Relaxed structures from a DFT study of an adlayer of chd on Al-terminated RuAl(100)

They can include metastable forms and reference structures, such as a clean host or a free molecule. Learned potentials proposed many of the starting structures, and made any amorphous part.

A slab (Al48C30H40Ru36), relaxed in rev-vdW-DF2 with the first 48 atoms held:
154
Lattice="10.7907 0 0 -4.1503 9.9606 0 0 0 27.5" pbc="T T F"
Al 0 0 6
Al 4.15 0.83 6
Al 8.3 1.66 6
Al 1.66 2.49 6
Al 5.81 3.32 6
Al -0.83 4.15 6
Al 3.32 4.98 6
Al 7.471 5.81 6
Al 0.83 6.64 6
Al 4.98 7.471 6
Al -1.66 8.3 6
Al 2.49 9.131 6
Ru 2.075 0.415 7.496
Ru 6.225 1.245 7.496
Ru -0.415 2.075 7.496
Ru 3.735 2.905 7.496
Ru 7.886 3.735 7.496
Ru 1.245 4.565 7.496
Ru 5.395 5.395 7.496
Ru -1.245 6.225 7.496
Ru 2.905 7.056 7.496
Ru 7.055 7.886 7.496
Ru 0.415 8.716 7.496
Ru 4.565 9.546 7.496
Al 0 0 8.993
Al 4.15 0.83 8.993
Al 8.3 1.66 8.993
Al 1.66 2.49 8.993
Al 5.81 3.32 8.993
Al -0.83 4.15 8.993
Al 3.32 4.98 8.993
Al 7.471 5.81 8.993
Al 0.83 6.64 8.993
Al 4.98 7.471 8.993
Al -1.66 8.3 8.993
Al 2.49 9.131 8.993
Ru 2.075 0.415 10.489
Ru 6.225 1.245 10.489
Ru -0.415 2.075 10.489
Ru 3.735 2.905 10.489
Ru 7.886 3.735 10.489
Ru 1.245 4.565 10.489
Ru 5.395 5.395 10.489
Ru -1.245 6.225 10.489
Ru 2.905 7.056 10.489
Ru 7.055 7.886 10.489
Ru 0.415 8.716 10.489
Ru 4.565 9.546 10.489
Al 4.163 0.855 11.958
Al 8.299 1.647 11.97
Al 1.694 2.538 12.005
Al 5.794 3.315 11.995
Al -0.834 4.173 11.989
Al 3.309 4.951 11.99
Al 7.477 5.824 12.022
Al 0.823 6.649 11.972
Al 4.972 7.471 12
Al -1.663 8.254 11.985
Al 2.52 9.105 12.005
Al 6.615 9.952 11.959
Ru 2.047 0.403 13.397
Ru -0.438 2.06 13.434
Ru 6.284 1.23 13.466
Ru 7.894 3.749 13.469
Ru 1.2 4.652 13.5
Ru 5.351 5.381 13.506
Ru 2.922 7.009 13.518
Ru 7.042 7.909 13.479
Ru 0.399 8.676 13.453
Ru 3.783 2.924 13.626
Ru -1.227 6.215 13.622
Ru 4.615 9.549 13.565
Al 4.166 0.758 14.67
Al 1.543 2.481 14.832
Al 2.477 9.154 14.92
Al 8.33 1.656 15.029
Al 5.997 3.223 14.986
Al -0.825 4.096 15.007
Al 7.408 5.82 15.029
Al -1.681 8.324 14.985
Al 0.063 0.049 15.07
Al 3.169 4.98 15.091
Al 4.989 7.493 15.054
Al 0.861 6.794 15.155
C 3.83 2.511 15.974
H 4.048 1.454 16.364
H 4.905 4.36 16.35
C 2.429 2.819 16.549
C 4.965 3.289 16.671
H 8.457 4.228 16.722
H 2.616 6.7 16.804
C -2.024 9.052 16.833
H -1.367 9.952 16.788
H 9.809 1.522 16.941
C 8.897 2.14 16.914
C -1.421 3.599 16.864
H 4.674 5.976 16.899
C 6.819 6.309 16.936
C 2.222 8.826 16.884
C 2.524 4.279 16.953
C 5.371 6.841 16.951
H 7.451 7.21 16.969
C -3.455 9.627 16.976
H 1.526 4.705 17.119
C 1.794 7.388 17.075
H 6.675 8.754 17.104
H 3.273 8.947 17.206
H 2.186 2.16 17.398
H 0.311 9.638 17.416
H 5.787 0.859 17.536
C 1.362 9.77 17.713
H -1.201 7.287 17.987
H 0.469 1.554 18.124
H 7.135 2.358 18.135
C 4.583 3.354 18.148
C -0.782 4.038 18.128
H 6.901 4.469 18.093
H -0.16 4.936 18.112
C -1.666 8.273 18.065
C 8.111 1.853 18.194
C 7.2 5.52 18.19
C 0.529 0.469 18.28
H 7.901 0.776 18.268
C 3.356 4.311 18.257
H 8.291 5.499 18.267
C 5.076 7.524 18.252
H 4.319 8.309 18.301
C 1.374 7.062 18.445
H 4.311 2.343 18.496
H 3.688 5.326 18.526
H 10.362 0.166 18.728
H 1.238 6.011 18.705
H 5.392 3.697 18.804
H 2.709 3.966 19.089
H 2.459 0.953 19.152
C 1.434 9.441 19.209
C 1.643 0.222 19.334
C -0.997 3.433 19.309
C -1.926 8.808 19.267
C 5.676 7.19 19.404
C 1.269 7.972 19.437
C 8.831 2.302 19.492
C 6.679 6.096 19.531
H 2.397 9.781 19.643
H 4.804 0.037 19.759
H 9.351 1.45 19.967
H 6.234 5.282 20.138
H 7.529 6.457 20.137
H 8.072 2.611 20.236
H -0.493 3.809 20.207
H -1.682 8.273 20.19
H 1.26 0.458 20.34
H 5.405 7.728 20.32
H 1.056 7.63 20.454

A slab (Al48C30H40Ru36), relaxed in rev-vdW-DF2 with the first 48 atoms held:
154
Lattice="10.7907 0 0 -4.1503 9.9606 0 0 0 27.5" pbc="T T F"
Al 0 0 6
Al 4.15 0.83 6
Al 8.3 1.66 6
Al 1.66 2.49 6
Al 5.81 3.32 6
Al -0.83 4.15 6
Al 3.32 4.98 6
Al 7.471 5.81 6
Al 0.83 6.64 6
Al 4.98 7.471 6
Al -1.66 8.3 6
Al 2.49 9.131 6
Ru 2.075 0.415 7.496
Ru 6.225 1.245 7.496
Ru -0.415 2.075 7.496
Ru 3.735 2.905 7.496
Ru 7.886 3.735 7.496
Ru 1.245 4.565 7.496
Ru 5.395 5.395 7.496
Ru -1.245 6.225 7.496
Ru 2.905 7.056 7.496
Ru 7.055 7.886 7.496
Ru 0.415 8.716 7.496
Ru 4.565 9.546 7.496
Al 0 0 8.993
Al 4.15 0.83 8.993
Al 8.3 1.66 8.993
Al 1.66 2.49 8.993
Al 5.81 3.32 8.993
Al -0.83 4.15 8.993
Al 3.32 4.98 8.993
Al 7.471 5.81 8.993
Al 0.83 6.64 8.993
Al 4.98 7.471 8.993
Al -1.66 8.3 8.993
Al 2.49 9.131 8.993
Ru 2.075 0.415 10.489
Ru 6.225 1.245 10.489
Ru -0.415 2.075 10.489
Ru 3.735 2.905 10.489
Ru 7.886 3.735 10.489
Ru 1.245 4.565 10.489
Ru 5.395 5.395 10.489
Ru -1.245 6.225 10.489
Ru 2.905 7.056 10.489
Ru 7.055 7.886 10.489
Ru 0.415 8.716 10.489
Ru 4.565 9.546 10.489
Al 0.023 0.033 11.97
Al 4.17 0.817 11.995
Al 8.292 1.665 11.971
Al 1.616 2.452 11.994
Al 5.814 3.336 12.011
Al -0.858 4.141 11.99
Al 3.324 4.995 11.961
Al 7.479 5.756 11.986
Al 0.853 6.665 11.979
Al 4.975 7.477 11.97
Al -1.633 8.316 11.986
Al 2.463 9.124 12.008
Ru 7.084 7.879 13.415
Ru 6.251 1.277 13.506
Ru -0.499 2.108 13.538
Ru 3.676 2.884 13.454
Ru 1.235 4.528 13.465
Ru 5.403 5.424 13.502
Ru -1.235 6.207 13.465
Ru 2.963 7.079 13.548
Ru 4.559 9.56 13.468
Ru 2.141 0.425 13.582
Ru 7.891 3.642 13.639
Ru 0.383 8.744 13.581
Al 0.019 0.002 14.708
Al 3.315 4.966 14.745
Al 0.846 6.627 14.739
Al 7.494 5.794 14.83
Al 1.524 2.459 15.047
Al 5.715 3.357 14.995
Al 5.103 7.553 14.967
Al -1.701 8.226 15.024
Al 2.485 9.118 14.967
Al 4.233 0.898 15.054
Al -0.795 4.22 15.08
Al 8.256 1.552 15.218
H -3.895 9.714 16.637
H 4.797 9.817 16.708
H 3.178 2.041 16.794
C 4.252 1.817 16.944
C 5.011 3.158 16.916
H 1.859 3.898 16.947
C 7.848 6.319 16.918
C -2.041 7.527 16.948
C 2.706 9.606 16.899
H 5.969 0.301 16.95
C 8.12 0.51 17.032
C 1.081 3.086 16.97
C -0.297 3.799 17.007
C 5.834 7.763 17.046
H 4.288 3.99 17.109
C 6.474 6.492 17.086
H -1.043 2.984 17.16
H 8.251 5.328 17.157
H 5.832 5.615 17.196
H -1.038 7.221 17.296
C 6.73 8.935 17.445
H 4.846 7.763 17.528
H 6.898 2.506 17.652
H 1.763 7.797 17.786
C -2.669 8.534 17.911
C 2.525 8.577 17.949
C 6.117 3.21 17.966
H 6.607 4.191 18.009
H -2.055 9.437 18.015
H 3.965 0.024 18.206
C 4.372 1.041 18.2
C 1.273 2.307 18.237
H 6.248 9.544 18.212
H 1.993 1.487 18.265
C -0.322 4.651 18.291
H 0.585 5.288 18.305
H -1.177 5.336 18.369
C 8.428 0.873 18.498
H 9.435 1.313 18.571
H 7.747 1.646 18.863
H -2.76 8.088 18.923
C 3.192 8.584 19.117
C 4.949 1.496 19.327
C 0.607 2.577 19.374
C 5.617 2.836 19.367
C -0.33 3.736 19.526
C 4.169 9.653 19.498
H -1.359 3.365 19.706
H 4.915 3.618 19.718
H 5.153 9.185 19.696
H 2.465 4.522 19.943
H 3.003 7.806 19.862
H 6.449 2.837 20.094
H 4.979 0.858 20.215
H 0.763 1.934 20.248
H -0.069 4.31 20.433
H 8.021 0.096 20.485
H 1.108 6.542 20.485
H 3.699 5.569 20.66
C 2.744 5.042 20.874
C 1.71 6.065 21.263
H 3.835 3.392 21.78
H 2.093 3.336 22.044
C 2.962 4.025 21.998
C 1.591 6.445 22.551
H 0.88 7.224 22.837
C 3.103 4.705 23.333
C 2.435 5.848 23.58
H 3.697 4.225 24.115
H 2.488 6.324 24.561

A slab (Al48C30H40Ru36), relaxed in rev-vdW-DF2 with the first 48 atoms held:
154
Lattice="10.7907 0 0 -4.1503 9.9606 0 0 0 27.5" pbc="T T F"
Al 0 0 6
Al 4.15 0.83 6
Al 8.3 1.66 6
Al 1.66 2.49 6
Al 5.81 3.32 6
Al -0.83 4.15 6
Al 3.32 4.98 6
Al 7.471 5.81 6
Al 0.83 6.64 6
Al 4.98 7.471 6
Al -1.66 8.3 6
Al 2.49 9.131 6
Ru 2.075 0.415 7.496
Ru 6.225 1.245 7.496
Ru -0.415 2.075 7.496
Ru 3.735 2.905 7.496
Ru 7.886 3.735 7.496
Ru 1.245 4.565 7.496
Ru 5.395 5.395 7.496
Ru -1.245 6.225 7.496
Ru 2.905 7.056 7.496
Ru 7.055 7.886 7.496
Ru 0.415 8.716 7.496
Ru 4.565 9.546 7.496
Al 0 0 8.993
Al 4.15 0.83 8.993
Al 8.3 1.66 8.993
Al 1.66 2.49 8.993
Al 5.81 3.32 8.993
Al -0.83 4.15 8.993
Al 3.32 4.98 8.993
Al 7.471 5.81 8.993
Al 0.83 6.64 8.993
Al 4.98 7.471 8.993
Al -1.66 8.3 8.993
Al 2.49 9.131 8.993
Ru 2.075 0.415 10.489
Ru 6.225 1.245 10.489
Ru -0.415 2.075 10.489
Ru 3.735 2.905 10.489
Ru 7.886 3.735 10.489
Ru 1.245 4.565 10.489
Ru 5.395 5.395 10.489
Ru -1.245 6.225 10.489
Ru 2.905 7.056 10.489
Ru 7.055 7.886 10.489
Ru 0.415 8.716 10.489
Ru 4.565 9.546 10.489
Al 4.163 0.863 11.971
Al 8.293 1.651 11.98
Al 1.702 2.508 11.995
Al 5.795 3.302 11.998
Al -0.844 4.167 11.983
Al 3.308 4.962 11.993
Al 7.456 5.817 12.001
Al 0.816 6.646 11.968
Al 4.977 7.479 12.009
Al -1.644 8.27 11.981
Al 2.522 9.118 11.982
Al 6.62 9.953 11.965
Ru 2.054 0.405 13.42
Ru -0.432 2.063 13.446
Ru 6.272 1.237 13.502
Ru 7.89 3.754 13.48
Ru 1.206 4.572 13.456
Ru 5.358 5.366 13.499
Ru 2.932 7.024 13.536
Ru 7.076 7.907 13.477
Ru 0.411 8.707 13.483
Ru -1.31 6.208 13.585
Ru 4.636 9.572 13.578
Ru 3.78 2.947 13.657
Al 4.146 0.785 14.712
Al 0.799 6.635 14.757
Al 2.518 9.126 14.769
Al 1.545 2.484 14.868
Al 8.346 1.675 15.035
Al 5.999 3.231 15.008
Al -0.831 4.11 15.021
Al 5.016 7.505 14.985
Al -1.652 8.316 15.008
Al 0.107 0.044 15.087
Al 3.146 5.033 15.111
Al 7.383 5.808 15.059
C 3.81 2.571 16.002
H 3.999 1.508 16.411
H 4.914 4.398 16.371
C 2.408 2.919 16.583
C 4.966 3.326 16.688
H 8.419 4.269 16.786
C 8.9 2.182 16.909
C -1.445 3.655 16.893
H 4.64 6.045 16.85
C 6.794 6.336 16.948
C 5.358 6.894 16.869
H 7.446 7.227 16.95
C -1.902 9.04 16.875
H -1.188 9.904 16.852
H 9.826 1.583 16.969
C 2.55 4.386 16.99
C -3.334 9.645 16.985
H 6.798 8.766 17.104
H 1.565 4.844 17.188
H 2.16 2.276 17.442
H 1.624 7.493 17.375
H 1.411 9.957 17.546
H 4.278 8.521 17.981
H 0.545 1.563 18.14
C 8.064 1.861 18.147
H 7.093 2.375 18.061
H -1.139 7.261 18.054
C 5.004 7.705 18.073
C -1.591 8.257 18.119
H 7.836 0.782 18.184
C 4.589 3.378 18.164
C -0.811 4.054 18.18
H 6.822 4.574 18.221
H -0.153 4.932 18.206
C 0.606 0.475 18.287
C 3.4 4.38 18.285
C 7.104 5.633 18.27
H 8.19 5.626 18.422
C 1.604 7.992 18.352
C 1.508 9.332 18.442
H 4.271 2.371 18.487
H 3.776 5.383 18.544
H 10.425 0.169 18.703
H 5.404 3.67 18.837
H 2.754 4.06 19.126
H 2.519 0.938 19.187
C -1.059 3.412 19.335
C 5.529 7.428 19.277
C -1.89 8.79 19.313
C 1.694 0.216 19.362
C 8.758 2.277 19.469
H 1.487 6.092 19.461
C 6.469 6.292 19.529
C 1.647 7.168 19.552
C 5.567 0.019 19.795
H 5.898 1.067 19.761
H 9.273 1.412 19.926
H 4.497 0.032 20.087
H 5.921 5.521 20.108
H 5.247 8.036 20.145
H 7.99 2.567 20.214
H 7.267 6.636 20.21
H -1.689 8.247 20.242
H -0.564 3.745 20.254
H 1.296 0.461 20.361
C 1.923 7.723 20.747
H 3.302 9.354 20.682
C 2.214 9.196 20.842
H 2.008 7.102 21.642
H 1.995 9.58 21.85

A slab (Al48C36H48Ru36), relaxed in rev-vdW-DF2 with the first 48 atoms held:
168
Lattice="10.7907 0 0 -4.1503 9.9606 0 0 0 27.5" pbc="T T F"
Al 0 0 6
Al 4.15 0.83 6
Al 8.3 1.66 6
Al 1.66 2.49 6
Al 5.81 3.32 6
Al -0.83 4.15 6
Al 3.32 4.98 6
Al 7.471 5.81 6
Al 0.83 6.64 6
Al 4.98 7.471 6
Al -1.66 8.3 6
Al 2.49 9.131 6
Ru 2.075 0.415 7.496
Ru 6.225 1.245 7.496
Ru -0.415 2.075 7.496
Ru 3.735 2.905 7.496
Ru 7.886 3.735 7.496
Ru 1.245 4.565 7.496
Ru 5.395 5.395 7.496
Ru -1.245 6.225 7.496
Ru 2.905 7.056 7.496
Ru 7.055 7.886 7.496
Ru 0.415 8.716 7.496
Ru 4.565 9.546 7.496
Al 0 0 8.993
Al 4.15 0.83 8.993
Al 8.3 1.66 8.993
Al 1.66 2.49 8.993
Al 5.81 3.32 8.993
Al -0.83 4.15 8.993
Al 3.32 4.98 8.993
Al 7.471 5.81 8.993
Al 0.83 6.64 8.993
Al 4.98 7.471 8.993
Al -1.66 8.3 8.993
Al 2.49 9.131 8.993
Ru 2.075 0.415 10.489
Ru 6.225 1.245 10.489
Ru -0.415 2.075 10.489
Ru 3.735 2.905 10.489
Ru 7.886 3.735 10.489
Ru 1.245 4.565 10.489
Ru 5.395 5.395 10.489
Ru -1.245 6.225 10.489
Ru 2.905 7.056 10.489
Ru 7.055 7.886 10.489
Ru 0.415 8.716 10.489
Ru 4.565 9.546 10.489
Al 0.008 0.025 11.977
Al 4.153 0.782 11.998
Al 8.306 1.679 11.984
Al 1.651 2.46 11.968
Al 5.842 3.344 11.989
Al -0.876 4.147 12.011
Al 3.339 4.987 11.957
Al 7.477 5.776 12.006
Al 0.835 6.665 11.977
Al 4.977 7.459 11.967
Al -1.652 8.321 11.984
Al 2.464 9.136 11.981
Ru 3.767 2.872 13.444
Ru 1.228 4.572 13.428
Ru 7.076 7.871 13.449
Ru 6.21 1.29 13.488
Ru -0.423 2.113 13.549
Ru 5.411 5.365 13.548
Ru -1.224 6.261 13.498
Ru 2.896 7.056 13.497
Ru 4.565 9.55 13.517
Ru 2.109 0.395 13.569
Ru 7.869 3.747 13.626
Ru 0.353 8.662 13.605
Al 3.303 4.957 14.726
Al 2.454 9.145 14.745
Al 0.016 0.003 14.759
Al 8.282 1.67 14.828
Al 1.688 2.507 14.753
Al 4.991 7.448 14.762
Al 4.184 0.791 15.02
Al 7.473 5.827 14.99
Al 0.892 6.606 15.022
Al 5.753 3.339 15.145
Al -0.813 4.211 15.053
Al -1.731 8.309 15.152
H 3.811 3.17 16.64
H 0.916 3.891 16.69
H 7.142 8.329 16.707
H 5.836 0.883 16.835
C 4.796 1.289 16.902
C 4.836 2.825 16.941
C 0.059 4.599 16.895
H -1.858 5.848 16.858
C 0.638 6.031 16.918
C 7.946 6.348 16.881
C -2.654 7.867 16.958
H 4.391 9.863 17.085
H -0.215 6.698 17.176
H -0.085 0.866 17.776
H 7 4.674 17.933
H 2.446 5.433 17.957
C 7.202 5.746 17.998
H -0.112 9.521 18.036
C 8.665 0.326 18.089
C 4.124 0.653 18.052
C 1.635 6.181 18.069
H 2.129 7.172 18.067
C -0.507 4.248 18.228
H -1.255 3.45 18.285
C 4.99 3.336 18.379
H 4.997 4.436 18.411
C -2.392 8.296 18.406
C 9.854 0.841 18.466
H -2.272 9.386 18.481
H 5.951 2.984 18.799
H -1.451 7.84 18.765
H 2.519 9.62 18.761
C 7.549 0.252 19.024
H 2.908 3.372 19.029
C 3.627 1.339 19.099
C 6.827 6.43 19.095
H 6.385 8.527 19.189
C 3.84 2.816 19.26
C 7.248 7.851 19.327
C -0.145 4.893 19.352
C 0.907 5.966 19.411
H 0.432 6.916 19.732
H 3.091 0.809 19.894
C 10.064 1.29 19.887
H 0.062 2.055 19.942
H 6.252 5.929 19.881
C 7.585 0.939 20.18
H 8.55 2.837 20.162
H 1.624 5.725 20.216
H 4.05 3.037 20.323
H -0.633 4.638 20.3
H 4.424 7.699 20.307
H -3.238 7.973 20.385
H 10.436 0.42 20.465
C 8.765 1.808 20.519
H 3.913 5.312 20.736
H 6.729 0.925 20.858
H 2.857 7.863 21.096
H 6.216 3.671 21.165
C 3.895 7.501 21.251
H 8.881 1.899 21.611
C 3.855 6.029 21.558
H 7.338 5.713 21.995
C 6.559 3.713 22.202
H 4.4 9.365 22.247
H 8.537 4.485 22.405
H 5.632 8.108 22.41
C 4.534 8.284 22.402
C 7.496 4.816 22.612
H 5.574 1.922 22.782
C 3.679 5.612 22.827
C 6.218 2.753 23.083
H 3.611 4.547 23.059
C 3.972 7.855 23.731
C 3.575 6.58 23.914
C 7.35 5.157 24.099
H 6.419 5.739 24.256
H 8.175 5.808 24.423
C 6.726 2.788 24.451
H 3.954 8.57 24.557
C 7.28 3.912 24.946
H 3.211 6.243 24.887
H 6.623 1.897 25.075
H 7.621 3.955 25.983

A slab (Al48C36H48Ru36), relaxed in rev-vdW-DF2 with the first 48 atoms held:
168
Lattice="10.7907 0 0 -4.1503 9.9606 0 0 0 27.5" pbc="T T F"
Al 0 0 6
Al 4.15 0.83 6
Al 8.3 1.66 6
Al 1.66 2.49 6
Al 5.81 3.32 6
Al -0.83 4.15 6
Al 3.32 4.98 6
Al 7.471 5.81 6
Al 0.83 6.64 6
Al 4.98 7.471 6
Al -1.66 8.3 6
Al 2.49 9.131 6
Ru 2.075 0.415 7.496
Ru 6.225 1.245 7.496
Ru -0.415 2.075 7.496
Ru 3.735 2.905 7.496
Ru 7.886 3.735 7.496
Ru 1.245 4.565 7.496
Ru 5.395 5.395 7.496
Ru -1.245 6.225 7.496
Ru 2.905 7.056 7.496
Ru 7.055 7.886 7.496
Ru 0.415 8.716 7.496
Ru 4.565 9.546 7.496
Al 0 0 8.993
Al 4.15 0.83 8.993
Al 8.3 1.66 8.993
Al 1.66 2.49 8.993
Al 5.81 3.32 8.993
Al -0.83 4.15 8.993
Al 3.32 4.98 8.993
Al 7.471 5.81 8.993
Al 0.83 6.64 8.993
Al 4.98 7.471 8.993
Al -1.66 8.3 8.993
Al 2.49 9.131 8.993
Ru 2.075 0.415 10.489
Ru 6.225 1.245 10.489
Ru -0.415 2.075 10.489
Ru 3.735 2.905 10.489
Ru 7.886 3.735 10.489
Ru 1.245 4.565 10.489
Ru 5.395 5.395 10.489
Ru -1.245 6.225 10.489
Ru 2.905 7.056 10.489
Ru 7.055 7.886 10.489
Ru 0.415 8.716 10.489
Ru 4.565 9.546 10.489
Al 0.017 0.021 11.957
Al 4.172 0.772 12.01
Al 8.297 1.699 11.986
Al 1.639 2.47 11.961
Al 5.845 3.332 11.991
Al -0.881 4.15 12.016
Al 3.336 5.003 11.957
Al 7.493 5.755 12.009
Al 0.827 6.679 11.986
Al 4.959 7.451 11.962
Al -1.625 8.313 11.993
Al 2.439 9.13 12.016
Ru 3.756 2.874 13.409
Ru 1.225 4.599 13.425
Ru 7.076 7.855 13.411
Ru 4.546 9.579 13.425
Ru 2.1 0.389 13.537
Ru 6.245 1.276 13.521
Ru -0.443 2.099 13.531
Ru 5.419 5.369 13.535
Ru -1.223 6.256 13.522
Ru 2.875 7.08 13.534
Ru 7.858 3.694 13.644
Ru 0.391 8.671 13.648
Al 1.665 2.501 14.725
Al 3.309 4.973 14.716
Al 4.986 7.48 14.725
Al 6.63 9.953 14.717
Al 4.163 0.799 15
Al -0.814 4.173 15.028
Al 7.484 5.782 14.998
Al 2.512 9.155 15.028
Al 8.356 1.67 15.112
Al 5.736 3.331 15.128
Al 0.88 6.643 15.122
Al -1.729 8.308 15.131
H 3.678 3.311 16.388
H 7.015 8.303 16.404
H 1.083 4 16.484
H 4.416 9.001 16.501
C 0.138 4.512 16.847
C 3.466 9.511 16.845
C 4.453 1.41 16.918
H 6.862 1.559 16.875
C 4.633 2.932 16.859
C 7.771 6.39 16.916
H -0.598 6.525 16.934
C -2.821 7.91 16.864
C 7.85 1.063 16.97
C 0.388 6.02 16.985
H 5.408 0.874 17.076
H -2.072 5.844 17.084
C 6.83 5.93 17.946
C 3.531 0.937 17.957
H -0.35 2.728 18.017
H 6.646 4.854 17.989
H 2.988 7.737 18.03
H -0.778 9.818 18.008
C -0.234 3.813 18.088
C 3.072 8.825 18.085
H 4.632 4.67 18.173
H -2.773 9.63 18.202
C 4.579 3.574 18.251
C -2.857 8.536 18.263
C 8.303 1.462 18.376
C 0.904 6.392 18.377
H 8.386 2.555 18.459
H 1.914 5.97 18.54
H 0.99 7.483 18.474
H 9.303 1.042 18.593
H 2.441 3.821 18.602
H 5.801 8.837 18.603
C 6.244 6.745 18.847
C 2.938 1.744 18.859
H 5.445 3.252 18.856
H -2.003 8.175 18.864
C 3.276 3.201 18.979
C 6.618 8.192 18.981
C -0.369 4.42 19.283
C 2.871 9.452 19.261
C 7.311 0.95 19.435
H 6.374 1.536 19.391
C -0.034 5.867 19.479
H -0.961 6.473 19.506
H 2.237 1.319 19.585
H 5.531 6.329 19.564
H 3.368 3.469 20.048
H 6.705 8.448 20.053
H 2.53 8.88 20.13
H -0.687 3.838 20.155
H 7.715 1.132 20.446
H 0.435 6.011 20.468
H 3.226 6.428 20.477
H 10.069 1.284 20.825
H 1.477 2.187 21.538
C 3.478 6.386 21.54
H 4.634 8.213 21.482
C -0.473 1.333 21.889
H 2.147 4.785 21.961
H 5.533 6.773 21.972
C 4.555 7.29 22.077
H 1.489 0.6 22.309
C 0.958 1.575 22.29
C 2.895 5.481 22.351
H 8.351 0.874 22.548
C 9.383 1.098 22.83
H 0.779 3.317 23.571
C 4.318 7.624 23.552
H 3.481 8.35 23.639
C 1.051 2.244 23.666
C 3.276 5.394 23.757
H 2.09 2.223 24.028
H 5.2 8.128 23.974
C 9.735 1.095 24.246
H 2.968 4.521 24.335
C 3.962 6.394 24.341
C 0.116 1.613 24.66
H 9.02 0.691 24.965
H 4.208 6.355 25.405
H 0.365 1.653 25.723

A slab (Al48C36H48Ru36), relaxed in rev-vdW-DF2 with the first 48 atoms held:
168
Lattice="10.7907 0 0 -4.1503 9.9606 0 0 0 27.5" pbc="T T F"
Al 0 0 6
Al 4.15 0.83 6
Al 8.3 1.66 6
Al 1.66 2.49 6
Al 5.81 3.32 6
Al -0.83 4.15 6
Al 3.32 4.98 6
Al 7.471 5.81 6
Al 0.83 6.64 6
Al 4.98 7.471 6
Al -1.66 8.3 6
Al 2.49 9.131 6
Ru 2.075 0.415 7.496
Ru 6.225 1.245 7.496
Ru -0.415 2.075 7.496
Ru 3.735 2.905 7.496
Ru 7.886 3.735 7.496
Ru 1.245 4.565 7.496
Ru 5.395 5.395 7.496
Ru -1.245 6.225 7.496
Ru 2.905 7.056 7.496
Ru 7.055 7.886 7.496
Ru 0.415 8.716 7.496
Ru 4.565 9.546 7.496
Al 0 0 8.993
Al 4.15 0.83 8.993
Al 8.3 1.66 8.993
Al 1.66 2.49 8.993
Al 5.81 3.32 8.993
Al -0.83 4.15 8.993
Al 3.32 4.98 8.993
Al 7.471 5.81 8.993
Al 0.83 6.64 8.993
Al 4.98 7.471 8.993
Al -1.66 8.3 8.993
Al 2.49 9.131 8.993
Ru 2.075 0.415 10.489
Ru 6.225 1.245 10.489
Ru -0.415 2.075 10.489
Ru 3.735 2.905 10.489
Ru 7.886 3.735 10.489
Ru 1.245 4.565 10.489
Ru 5.395 5.395 10.489
Ru -1.245 6.225 10.489
Ru 2.905 7.056 10.489
Ru 7.055 7.886 10.489
Ru 0.415 8.716 10.489
Ru 4.565 9.546 10.489
Al 0 0.033 11.991
Al 4.149 0.812 11.993
Al 8.288 1.681 11.999
Al 1.656 2.449 11.989
Al 5.825 3.313 12.01
Al -0.861 4.15 11.976
Al 3.32 4.984 11.963
Al 7.454 5.794 11.996
Al 0.846 6.66 11.995
Al 5 7.465 11.962
Al -1.625 8.3 11.981
Al 2.475 9.139 11.993
Ru -1.247 6.222 13.442
Ru 2.07 0.347 13.511
Ru 6.212 1.231 13.506
Ru -0.431 2.144 13.513
Ru 3.709 2.864 13.48
Ru 1.219 4.516 13.455
Ru 5.392 5.358 13.513
Ru 2.932 7.107 13.49
Ru 7.102 7.922 13.479
Ru 4.58 9.577 13.462
Ru 7.887 3.726 13.588
Ru 0.425 8.745 13.591
Al 3.286 4.985 14.726
Al 5.03 7.48 14.744
Al 7.435 5.793 14.944
Al 0.89 6.646 14.866
Al 10.771 0.042 15.004
Al 4.057 0.808 15.007
Al 8.326 1.687 15.001
Al 1.626 2.445 15.022
Al 5.73 3.295 15.077
Al -0.838 4.335 15.121
Al -1.63 8.123 15.123
Al 2.592 9.155 15.107
H 5.542 0.775 16.431
H 4.456 9.124 16.622
H 1.673 0.005 16.731
H 3.843 3.27 16.725
H 0.788 4.173 16.688
C 0.841 6.241 16.789
H -3.251 8.219 16.769
C 0.674 0.488 16.866
C 7.868 1.225 16.894
C 4.652 1.29 16.89
H 6.852 1.649 16.857
C 0.958 1.987 16.904
H -0.023 2.495 16.907
C 4.84 2.815 16.925
C 0.025 4.946 16.923
C 7.636 6.157 16.88
C -2.413 7.521 16.954
C 3.536 9.666 16.99
H 2.636 5.121 17.246
H 0.282 7.085 17.228
H 8.278 5.364 17.303
H 5.406 6.12 17.309
H 2.857 6.862 17.4
C 2.127 6.058 17.581
C 6.406 6.335 17.717
H 8.277 3.022 17.964
H 2.674 1.796 18.111
H 9.576 1.85 18.083
C 8.493 1.947 18.086
H 6.181 9.005 18.142
H 0.359 9.441 18.106
C 4.525 0.574 18.158
C 1.724 2.325 18.18
C -4.035 9.932 18.153
H 1.952 3.396 18.256
C 5.29 3.35 18.295
H 6.381 3.276 18.392
H 5.066 4.421 18.354
C -0.328 4.776 18.369
C -1.923 7.784 18.376
C 3.335 9.202 18.379
H -0.928 7.351 18.547
H 3.141 8.144 18.554
H -1.838 8.866 18.552
H -1.241 4.257 18.672
C 6.539 6.851 18.951
C 1.791 5.94 19.081
C 0.327 0.564 19.338
C 0.478 5.252 19.336
C 4.528 1.177 19.368
C 7.627 0.018 19.472
C 7.987 1.464 19.453
C 1.041 1.866 19.48
C 4.64 2.66 19.511
H 1.74 6.958 19.518
C -2.876 7.163 19.462
H 2.599 5.433 19.641
H 5.664 7.064 19.574
H 3.64 3.095 19.697
H 7.115 2.049 19.792
H 0.323 2.63 19.832
H -2.411 6.22 19.806
H 10.689 0.116 20.242
H 8.765 1.651 20.217
H 4.45 0.567 20.274
H 1.8 1.794 20.284
H -2.92 7.823 20.342
H 5.222 2.905 20.418
H 0.192 5.137 20.388
H 3.319 9.525 20.457
H 5.232 5.277 21.455
H 2.385 7.718 21.541
H 4.812 7.71 21.732
C 4.346 5.615 21.999
H 3.46 3.689 22.094
C 3.38 4.746 22.354
C 4.259 7.057 22.426
C 2.805 7.529 22.551
C 2.218 5.193 23.116
H 2.763 8.495 23.077
C 1.938 6.505 23.233
H 4.767 7.158 23.408
H 1.564 4.443 23.566
H 1.043 6.84 23.763
